Relaxed structures: amorphous Al0.5Sc0.5O1.09N0.27 on 4H-SiC

The learned potential PET-MAD made the insulator by melting and quenching. DFT then relaxed each cell, the stacks only partly.

A periodic stack with two interfaces, and hydrogen caps where the channel is cut (Al23C120H24N14O60Sc23Si120), relaxed in r2SCAN:
384
Lattice="9.2284 5.328 0 -9.2284 5.328 0 0 0 45.1363" pbc="T T T"
Si -6.075 5.377 0.024
Si 3.058 5.361 0.041
Si 1.543 2.677 0.138
Si 4.619 2.692 0.054
Si -0.001 5.336 0.056
Si -3.052 5.39 0.067
C -7.66 4.449 0.514
C 7.709 4.465 0.541
C -3.094 1.83 0.572
C -0.003 1.767 0.618
C -1.532 4.45 0.617
C 4.61 4.469 0.609
C -0.047 7.105 0.624
C 3.079 7.123 0.628
C 3.088 1.804 0.658
C -4.582 4.49 0.667
C 1.536 4.463 0.681
C -3.082 7.148 0.665
Si -3.08 1.788 2.483
Si -0.008 1.763 2.508
Si -7.685 4.439 2.468
Si -4.609 4.445 2.528
Si -1.537 4.439 2.518
Si 1.537 4.449 2.549
Si 4.615 4.446 2.513
Si 7.699 4.444 2.467
Si -6.146 7.104 2.543
Si -3.076 7.114 2.531
Si -0.013 7.103 2.51
Si 3.081 7.108 2.505
C -1.538 0.888 3.142
C 1.538 0.888 3.142
C -6.152 3.552 3.142
C -3.076 3.552 3.142
C 0 3.552 3.142
C 3.076 3.552 3.142
C 6.152 3.552 3.142
C -4.614 6.216 3.142
C -1.538 6.216 3.142
C 1.538 6.216 3.142
C 4.614 6.216 3.142
C 0 8.88 3.142
Si -1.538 0.888 5.036
Si 1.538 0.888 5.036
Si -6.152 3.552 5.036
Si -3.076 3.552 5.036
Si 0 3.552 5.036
Si 3.076 3.552 5.036
Si 6.152 3.552 5.036
Si -4.614 6.216 5.036
Si -1.538 6.216 5.036
Si 1.538 6.216 5.036
Si 4.614 6.216 5.036
Si 0 8.88 5.036
C -3.076 1.776 5.666
C 0 1.776 5.666
C 3.076 1.776 5.666
C -7.69 4.44 5.666
C -4.614 4.44 5.666
C -1.538 4.44 5.666
C 1.538 4.44 5.666
C 4.614 4.44 5.666
C 7.69 4.44 5.666
C -3.076 7.104 5.666
C 0 7.104 5.666
C 3.076 7.104 5.666
Si -3.076 1.776 7.554
Si 0 1.776 7.554
Si 3.076 1.776 7.554
Si -7.69 4.44 7.554
Si -4.614 4.44 7.554
Si -1.538 4.44 7.554
Si 1.538 4.44 7.554
Si 4.614 4.44 7.554
Si 7.69 4.44 7.554
Si -3.076 7.104 7.554
Si 0 7.104 7.554
Si 3.076 7.104 7.554
C 0 0 8.178
C -4.614 2.664 8.178
C -1.538 2.664 8.178
C 1.538 2.664 8.178
C 4.614 2.664 8.178
C -6.152 5.328 8.178
C -3.076 5.328 8.178
C 0 5.328 8.178
C 3.076 5.328 8.178
C 6.152 5.328 8.178
C -1.538 7.992 8.178
C 1.538 7.992 8.178
Si 0 0 10.071
Si -4.614 2.664 10.071
Si -1.538 2.664 10.071
Si 1.538 2.664 10.071
Si 4.614 2.664 10.071
Si -6.152 5.328 10.071
Si -3.076 5.328 10.071
Si 0 5.328 10.071
Si 3.076 5.328 10.071
Si 6.152 5.328 10.071
Si -1.538 7.992 10.071
Si 1.538 7.992 10.071
C -3.076 1.776 10.702
C 0 1.776 10.702
C 3.076 1.776 10.702
C -7.69 4.44 10.702
C -4.614 4.44 10.702
C -1.538 4.44 10.702
C 1.538 4.44 10.702
C 4.614 4.44 10.702
C 7.69 4.44 10.702
C -3.076 7.104 10.702
C 0 7.104 10.702
C 3.076 7.104 10.702
H -3.076 1.776 11.772
H 0 1.776 11.772
H 3.076 1.776 11.772
H -7.69 4.44 11.772
H -4.614 4.44 11.772
H -1.538 4.44 11.772
H 1.538 4.44 11.772
H 4.614 4.44 11.772
H 7.69 4.44 11.772
H -3.076 7.104 11.772
H 0 7.104 11.772
H 3.076 7.104 11.772
H -3.076 1.776 15.632
H 0 1.776 15.632
H 3.076 1.776 15.632
H -7.69 4.44 15.632
H -4.614 4.44 15.632
H -1.538 4.44 15.632
H 1.538 4.44 15.632
H 4.614 4.44 15.632
H 7.69 4.44 15.632
H -3.076 7.104 15.632
H 0 7.104 15.632
H 3.076 7.104 15.632
C -3.076 1.776 16.702
C 0 1.776 16.702
C 3.076 1.776 16.702
C -7.69 4.44 16.702
C -4.614 4.44 16.702
C -1.538 4.44 16.702
C 1.538 4.44 16.702
C 4.614 4.44 16.702
C 7.69 4.44 16.702
C -3.076 7.104 16.702
C 0 7.104 16.702
C 3.076 7.104 16.702
Si 0 0 17.333
Si -4.614 2.664 17.333
Si -1.538 2.664 17.333
Si 1.538 2.664 17.333
Si 4.614 2.664 17.333
Si -6.152 5.328 17.333
Si -3.076 5.328 17.333
Si 0 5.328 17.333
Si 3.076 5.328 17.333
Si 6.152 5.328 17.333
Si -1.538 7.992 17.333
Si 1.538 7.992 17.333
C 0 0 19.227
C -4.614 2.664 19.227
C -1.538 2.664 19.227
C 1.538 2.664 19.227
C 4.614 2.664 19.227
C -6.152 5.328 19.227
C -3.076 5.328 19.227
C 0 5.328 19.227
C 3.076 5.328 19.227
C 6.152 5.328 19.227
C -1.538 7.992 19.227
C 1.538 7.992 19.227
Si -3.076 1.776 19.85
Si 0 1.776 19.85
Si 3.076 1.776 19.85
Si -7.69 4.44 19.85
Si -4.614 4.44 19.85
Si -1.538 4.44 19.85
Si 1.538 4.44 19.85
Si 4.614 4.44 19.85
Si 7.69 4.44 19.85
Si -3.076 7.104 19.85
Si 0 7.104 19.85
Si 3.076 7.104 19.85
C -3.076 1.776 21.738
C 0 1.776 21.738
C 3.076 1.776 21.738
C -7.69 4.44 21.738
C -4.614 4.44 21.738
C -1.538 4.44 21.738
C 1.538 4.44 21.738
C 4.614 4.44 21.738
C 7.69 4.44 21.738
C -3.076 7.104 21.738
C 0 7.104 21.738
C 3.076 7.104 21.738
Si -1.538 0.888 22.369
Si 1.538 0.888 22.369
Si -6.152 3.552 22.369
Si -3.076 3.552 22.369
Si 0 3.552 22.369
Si 3.076 3.552 22.369
Si 6.152 3.552 22.369
Si -4.614 6.216 22.369
Si -1.538 6.216 22.369
Si 1.538 6.216 22.369
Si 4.614 6.216 22.369
Si 0 8.88 22.369
C -1.538 0.888 24.262
C 1.538 0.888 24.262
C -6.152 3.552 24.262
C -3.076 3.552 24.262
C 0 3.552 24.262
C 3.076 3.552 24.262
C 6.152 3.552 24.262
C -4.614 6.216 24.262
C -1.538 6.216 24.262
C 1.538 6.216 24.262
C 4.614 6.216 24.262
C 0 8.88 24.262
Si -0.002 1.768 24.873
Si -7.687 4.44 24.912
Si -4.618 4.439 24.882
Si -1.535 4.432 24.884
Si 1.54 4.439 24.904
Si 4.609 4.429 24.882
Si 7.689 4.438 24.88
Si -6.15 7.094 24.899
Si -3.075 7.107 24.886
Si 0.004 7.1 24.928
Si 3.068 7.094 24.916
Si 6.154 7.096 24.886
C -0.014 1.74 26.738
C -4.61 4.422 26.756
C -1.534 4.406 26.775
C 1.539 4.417 26.799
C 4.604 4.391 26.762
C -6.149 7.066 26.786
C -3.067 7.1 26.787
C 3.062 7.063 26.823
C 6.15 7.066 26.774
C -1.553 9.756 26.762
C 1.539 9.755 26.817
C 0.002 7.083 26.861
Si -3.059 5.316 27.309
Si -1.535 2.615 27.385
Si 1.519 2.613 27.386
Si -0.002 5.282 27.447
Si 3.094 5.273 27.432
Si 6.109 5.292 27.365
Si -4.628 7.947 27.414
Si -1.534 8.001 27.421
Si 4.612 7.952 27.37
Si -0.018 10.63 27.365
Si -6.139 5.291 27.479
Si 1.548 7.991 27.519
O -1.415 2.568 29.03
O -4.571 2.726 28.97
O 6.011 5.148 29.02
O -3.063 5.332 28.994
N 1.45 2.476 29.074
O -0.032 5.109 29.088
O 3.202 5.054 29.079
O 9.017 5.319 29.053
O -4.668 7.875 29.102
O 1.568 8.146 29.127
O -1.646 8.196 29.065
N -5.989 5.28 29.237
Al -4.483 4.297 29.654
Al 2.84 1.659 29.946
Al 7.461 4.565 29.949
Al -0.051 1.673 29.974
Sc 1.554 4.351 30.223
Al 4.6 4.488 30.256
Sc -1.576 4.228 30.384
Sc -2.951 7.099 30.382
Sc 1.643 9.383 30.677
O 6.202 3.655 31.038
O -3.477 3.993 31.035
O 3.251 3.362 31.093
O -0.047 3.182 31.214
N 7.823 5.882 31.293
O -1.474 6.04 31.396
O 4.594 5.998 31.399
N -7.532 6.278 31.398
O 1.66 6.007 31.482
O 0.028 8.349 31.656
O -4.336 6.439 31.969
Al 0.075 6.61 32.087
Al 6.204 6.326 32.24
Al 3.137 6.684 32.257
N 2.92 8.647 32.486
Sc -0.051 1.463 32.615
Sc 3.215 1.988 32.644
Sc -4.173 3.891 32.864
Sc -1.357 9.327 32.852
N -2.868 2.457 33.341
O 6.208 4.999 33.424
O 0.187 10.283 33.605
Al -7.339 4.459 33.68
O 0.325 5.829 33.725
Sc -3.346 6.79 33.721
O 4.473 2.899 34.026
N 3.291 5.832 33.986
O -1.639 7.662 34.02
O -6.823 6.157 34.226
O -0.117 2.415 34.405
Al 4.798 4.63 34.382
O -3.356 4.952 34.418
Al 1.691 5.027 34.502
Sc -1.919 3.328 34.918
Al 2.866 7.226 35.241
O 1.872 8.763 35.182
Al 1.28 1.769 35.282
O 1.936 3.491 35.453
Sc -0.421 6.872 35.52
O 5.421 4.733 36.039
O 1.602 6.153 36.012
O 4.261 7.663 36.156
O -1.081 5.152 36.323
O 0.862 0.656 36.627
Al 0.884 9.453 36.642
N -0.671 8.52 36.728
N -2.004 2.52 37.021
Sc 5.632 6.458 37.182
Sc -2.584 8.851 37.25
Sc 1.738 4.485 37.275
Sc -5.133 3.796 37.535
Al -1.301 4.16 37.741
O 2.15 8.953 37.866
Sc -0.446 1.591 38.19
N 0.362 3.6 38.504
O 6.224 5.002 38.494
O -3.575 7.596 38.66
N 2.985 4.863 38.761
O 4.818 7.715 38.77
O -2.609 4.672 38.937
O -5.271 5.344 38.867
O 0.24 0.158 39.46
Al -3.776 6.032 39.482
Sc 4.835 3.947 39.591
Al -2.969 3.012 39.701
Sc -7.07 4.731 39.651
Sc 2.875 6.692 39.712
O -1.644 1.917 39.959
Al 1.597 4.037 40.088
O 3.171 3.376 40.924
N 2.699 8.488 40.904
O 1.456 5.654 40.968
O 4.341 6.16 41.061
Sc -0.258 1.01 41.181
O -3.668 3.539 41.2
O 0.562 2.976 41.27
O 5.844 3.505 41.32
O -7.379 5.85 41.332
O -3.962 6.189 41.326
Al 4.238 7.782 41.754
Sc 2.834 1.942 42.238
Sc 4.654 4.691 42.427
Al -4.11 4.683 42.526
Al -3.153 7.452 42.465
Al 1.488 6.148 42.659
Sc 1.946 9.46 42.652
Al 0.098 3.485 42.854
O -9.062 5.353 43.319
N -4.84 3.128 43.404
N 1.36 7.737 43.437
O -1.772 7.903 43.445
O -1.331 2.744 43.472
O 4.592 2.692 43.487
O 0.157 5.156 43.478
O 2.929 5.339 43.501
O 6.044 5.448 43.499
O -5.892 5.551 43.484
O 1.545 2.741 43.621
O -3.034 5.572 43.558
Si 0.018 0.015 44.971
Si -1.535 2.671 45.108
Si -4.66 2.756 45.053
Si 6.158 5.385 45.106
Si 1.503 7.931 45.102
Si -1.57 8.006 45.052

A periodic stack with two interfaces, and hydrogen caps where the channel is cut (Al23C120H24N14O60Sc23Si120), relaxed in r2SCAN:
384
Lattice="9.2284 5.328 0 -9.2284 5.328 0 0 0 44.0745" pbc="T T T"
Si 1.559 2.595 0.041
Si -4.635 7.946 0
Si -0.009 10.63 0.022
Si -6.141 5.293 0.056
Si 3.071 5.263 0.064
Si 4.64 7.914 0.134
C -1.519 4.403 0.513
C 0.01 1.746 0.633
C -4.602 4.398 0.627
C 1.533 4.382 0.625
C 4.613 4.386 0.623
C -3.077 7.072 0.576
C 0.02 7.063 0.588
C 1.539 9.74 0.627
C -1.556 9.751 0.598
C 3.08 7.049 0.669
C -6.137 7.064 0.658
C 6.183 7.06 0.664
Si -0.002 1.773 2.513
Si -4.608 4.436 2.518
Si -1.532 4.434 2.46
Si 1.53 4.43 2.514
Si 4.617 4.429 2.52
Si 7.684 4.439 2.499
Si -6.148 7.097 2.535
Si -3.075 7.098 2.489
Si 0.003 7.093 2.487
Si 3.071 7.093 2.537
Si 6.166 7.095 2.527
Si 1.536 9.761 2.517
C -1.538 0.888 3.142
C 1.538 0.888 3.142
C -6.152 3.552 3.142
C -3.076 3.552 3.142
C 0 3.552 3.142
C 3.076 3.552 3.142
C 6.152 3.552 3.142
C -4.614 6.216 3.142
C -1.538 6.216 3.142
C 1.538 6.216 3.142
C 4.614 6.216 3.142
C 0 8.88 3.142
Si -1.538 0.888 5.036
Si 1.538 0.888 5.036
Si -6.152 3.552 5.036
Si -3.076 3.552 5.036
Si 0 3.552 5.036
Si 3.076 3.552 5.036
Si 6.152 3.552 5.036
Si -4.614 6.216 5.036
Si -1.538 6.216 5.036
Si 1.538 6.216 5.036
Si 4.614 6.216 5.036
Si 0 8.88 5.036
C -3.076 1.776 5.666
C 0 1.776 5.666
C 3.076 1.776 5.666
C -7.69 4.44 5.666
C -4.614 4.44 5.666
C -1.538 4.44 5.666
C 1.538 4.44 5.666
C 4.614 4.44 5.666
C 7.69 4.44 5.666
C -3.076 7.104 5.666
C 0 7.104 5.666
C 3.076 7.104 5.666
Si -3.076 1.776 7.554
Si 0 1.776 7.554
Si 3.076 1.776 7.554
Si -7.69 4.44 7.554
Si -4.614 4.44 7.554
Si -1.538 4.44 7.554
Si 1.538 4.44 7.554
Si 4.614 4.44 7.554
Si 7.69 4.44 7.554
Si -3.076 7.104 7.554
Si 0 7.104 7.554
Si 3.076 7.104 7.554
C 0 0 8.178
C -4.614 2.664 8.178
C -1.538 2.664 8.178
C 1.538 2.664 8.178
C 4.614 2.664 8.178
C -6.152 5.328 8.178
C -3.076 5.328 8.178
C 0 5.328 8.178
C 3.076 5.328 8.178
C 6.152 5.328 8.178
C -1.538 7.992 8.178
C 1.538 7.992 8.178
Si 0 0 10.071
Si -4.614 2.664 10.071
Si -1.538 2.664 10.071
Si 1.538 2.664 10.071
Si 4.614 2.664 10.071
Si -6.152 5.328 10.071
Si -3.076 5.328 10.071
Si 0 5.328 10.071
Si 3.076 5.328 10.071
Si 6.152 5.328 10.071
Si -1.538 7.992 10.071
Si 1.538 7.992 10.071
C -3.076 1.776 10.702
C 0 1.776 10.702
C 3.076 1.776 10.702
C -7.69 4.44 10.702
C -4.614 4.44 10.702
C -1.538 4.44 10.702
C 1.538 4.44 10.702
C 4.614 4.44 10.702
C 7.69 4.44 10.702
C -3.076 7.104 10.702
C 0 7.104 10.702
C 3.076 7.104 10.702
H -3.076 1.776 11.772
H 0 1.776 11.772
H 3.076 1.776 11.772
H -7.69 4.44 11.772
H -4.614 4.44 11.772
H -1.538 4.44 11.772
H 1.538 4.44 11.772
H 4.614 4.44 11.772
H 7.69 4.44 11.772
H -3.076 7.104 11.772
H 0 7.104 11.772
H 3.076 7.104 11.772
H -3.076 1.776 15.632
H 0 1.776 15.632
H 3.076 1.776 15.632
H -7.69 4.44 15.632
H -4.614 4.44 15.632
H -1.538 4.44 15.632
H 1.538 4.44 15.632
H 4.614 4.44 15.632
H 7.69 4.44 15.632
H -3.076 7.104 15.632
H 0 7.104 15.632
H 3.076 7.104 15.632
C -3.076 1.776 16.702
C 0 1.776 16.702
C 3.076 1.776 16.702
C -7.69 4.44 16.702
C -4.614 4.44 16.702
C -1.538 4.44 16.702
C 1.538 4.44 16.702
C 4.614 4.44 16.702
C 7.69 4.44 16.702
C -3.076 7.104 16.702
C 0 7.104 16.702
C 3.076 7.104 16.702
Si 0 0 17.333
Si -4.614 2.664 17.333
Si -1.538 2.664 17.333
Si 1.538 2.664 17.333
Si 4.614 2.664 17.333
Si -6.152 5.328 17.333
Si -3.076 5.328 17.333
Si 0 5.328 17.333
Si 3.076 5.328 17.333
Si 6.152 5.328 17.333
Si -1.538 7.992 17.333
Si 1.538 7.992 17.333
C 0 0 19.227
C -4.614 2.664 19.227
C -1.538 2.664 19.227
C 1.538 2.664 19.227
C 4.614 2.664 19.227
C -6.152 5.328 19.227
C -3.076 5.328 19.227
C 0 5.328 19.227
C 3.076 5.328 19.227
C 6.152 5.328 19.227
C -1.538 7.992 19.227
C 1.538 7.992 19.227
Si -3.076 1.776 19.85
Si 0 1.776 19.85
Si 3.076 1.776 19.85
Si -7.69 4.44 19.85
Si -4.614 4.44 19.85
Si -1.538 4.44 19.85
Si 1.538 4.44 19.85
Si 4.614 4.44 19.85
Si 7.69 4.44 19.85
Si -3.076 7.104 19.85
Si 0 7.104 19.85
Si 3.076 7.104 19.85
C -3.076 1.776 21.738
C 0 1.776 21.738
C 3.076 1.776 21.738
C -7.69 4.44 21.738
C -4.614 4.44 21.738
C -1.538 4.44 21.738
C 1.538 4.44 21.738
C 4.614 4.44 21.738
C 7.69 4.44 21.738
C -3.076 7.104 21.738
C 0 7.104 21.738
C 3.076 7.104 21.738
Si -1.538 0.888 22.369
Si 1.538 0.888 22.369
Si -6.152 3.552 22.369
Si -3.076 3.552 22.369
Si 0 3.552 22.369
Si 3.076 3.552 22.369
Si 6.152 3.552 22.369
Si -4.614 6.216 22.369
Si -1.538 6.216 22.369
Si 1.538 6.216 22.369
Si 4.614 6.216 22.369
Si 0 8.88 22.369
C -1.538 0.888 24.262
C 1.538 0.888 24.262
C -6.152 3.552 24.262
C -3.076 3.552 24.262
C 0 3.552 24.262
C 3.076 3.552 24.262
C 6.152 3.552 24.262
C -4.614 6.216 24.262
C -1.538 6.216 24.262
C 1.538 6.216 24.262
C 4.614 6.216 24.262
C 0 8.88 24.262
Si -0.008 1.776 24.886
Si 3.085 1.785 24.873
Si -7.693 4.448 24.897
Si -4.615 4.442 24.899
Si -1.538 4.441 24.898
Si 1.539 4.446 24.856
Si 4.614 4.445 24.907
Si 7.688 4.448 24.9
Si -3.079 7.103 24.916
Si 0.006 7.114 24.916
Si 3.068 7.113 24.875
Si 6.148 7.104 24.904
C 3.083 1.829 26.739
C 1.537 4.474 26.711
C -3.097 1.794 26.814
C -0.022 1.799 26.786
C -7.694 4.503 26.802
C -4.631 4.456 26.792
C -1.533 4.456 26.776
C 4.602 4.485 26.819
C 7.682 4.479 26.796
C -3.083 7.119 26.818
C 3.044 7.146 26.753
C 0.019 7.157 26.844
Si 1.532 2.71 27.275
Si 3.036 5.379 27.338
Si -0.011 0.031 27.433
Si -1.561 2.694 27.413
Si 0.009 5.345 27.403
Si -6.141 5.409 27.378
Si -1.546 8.03 27.399
Si 4.569 8.003 27.386
Si 4.606 2.708 27.479
Si -3.07 5.311 27.462
Si 6.142 5.348 27.47
Si 1.567 8.09 27.457
O 1.52 2.753 28.927
O 0.153 5.265 28.984
O 2.896 5.538 29.007
O -6.154 5.645 29.008
O 4.451 7.889 29.048
O -1.626 8.131 29.043
O -0.057 0.057 29.111
O -1.618 2.609 29.078
O 6.163 5.268 29.143
O 1.849 8.31 29.124
N 4.569 2.735 29.203
N -3.06 5.185 29.158
Al 2.937 2.345 29.986
Sc -3.051 6.959 30.008
Al 2.78 7.041 30.009
Sc -3.308 3.439 30.127
Sc 0.009 1.983 30.194
Al 1.314 4.84 30.217
Sc -1.548 9.76 30.328
Sc -6.775 4.718 30.572
Sc 4.552 4.791 30.556
O 2.788 3.877 30.916
O 1.893 1.29 31.036
O 0.197 3.745 31.168
N 1.345 6.492 31.247
O 3.871 6.569 31.343
O -4.871 4.386 31.381
O -0.78 0.689 31.637
O -1.4 7.914 31.63
O -4.074 7.165 31.833
N 6.124 4.648 31.982
O -2.955 2.545 32.074
Al 0.013 7.107 32.391
Al 6.872 6.259 32.645
Al -2.858 8.262 32.618
Al -5.094 6.003 32.737
Al 0.592 4.342 32.751
O -6.775 5.091 32.847
Al 2.553 6.678 32.764
Al -4.248 3.454 32.877
O -0.721 5.521 33.11
Sc 0.56 0.787 33.208
O 2.122 5.025 33.416
O 3.639 7.924 33.611
O 0.721 2.767 33.66
N -3.872 5.029 33.804
N 1.054 7.788 33.773
Al -2.161 5.618 34.156
O -5.493 7.15 34.217
O -2.451 7.484 34.2
Al 2.302 9.155 34.166
N -1.591 1.165 34.297
Sc 2.642 3.539 34.59
O 0.734 10.222 34.832
O 4.306 4.485 35.231
Sc -0.572 2.824 35.328
Al -4.783 5.835 35.283
O -1.76 4.512 35.542
N -6.114 4.694 35.68
Sc 0.075 8.294 35.779
Sc -3.497 8.446 35.817
O 1.15 3.782 35.944
Al 7.608 5.718 35.955
O -1.711 9.312 36.377
Al -7.84 5.489 36.45
O -0.178 1.229 36.6
O -0.342 6.524 36.576
N -3.896 6.653 36.748
Sc 4.17 5.607 36.864
Al 0.681 5.108 36.974
O 6.338 6.203 37.19
Sc -2.08 5.51 37.325
N 1.253 9.082 37.409
O 2.248 5.652 37.491
Sc -5.716 4.261 37.555
O 4.954 3.966 37.692
O 3.98 7.544 37.753
N -7.01 6.34 37.987
O -3.596 4.297 38.187
O -0.469 4.526 38.181
Sc -3.467 2.282 38.561
Sc -4.865 7.526 38.569
Sc 2.049 7.251 38.726
Sc 6.806 4.587 38.792
Al -8.014 4.878 39.011
Al 1.549 2.185 39.279
O -0.499 9.816 39.552
O 2.508 9.1 39.674
O -2.162 5.854 39.825
Al -3.586 4.857 39.925
O 3.001 2.963 40.032
O 6.039 6.086 39.963
O -3.466 8.62 39.957
O 0.138 2.867 40.099
O 0.673 6.562 40.094
Sc -0.436 4.861 40.236
O -4.819 6.082 40.213
O 3.207 6.315 40.326
O -3.743 3.205 40.438
O -7.757 6.143 40.486
Sc 4.375 4.711 40.991
Sc -5.822 3.527 41.444
Al -6.162 6.869 41.413
Sc -2.991 7.169 41.371
Sc -0.01 8.871 41.351
Al 0.131 1.702 41.572
Al -3.103 1.805 41.571
Al 1.791 6.251 41.551
N -1.488 2.349 42.271
O 0.304 5.306 42.311
N -1.486 8.032 42.325
N 1.716 7.969 42.333
O 4.434 2.57 42.372
O -9.215 5.323 42.436
O -3.135 5.37 42.355
O 5.842 5.431 42.407
O 1.622 2.346 42.466
O 2.992 5.196 42.493
O -6.078 5.327 42.463
O 4.71 7.793 42.576
Si -1.522 2.591 43.972
Si -3.071 5.285 43.985
Si 0.04 5.287 43.969
Si -1.516 7.968 44.024
Si 6.114 5.305 44.053
Si 1.573 7.96 44.063
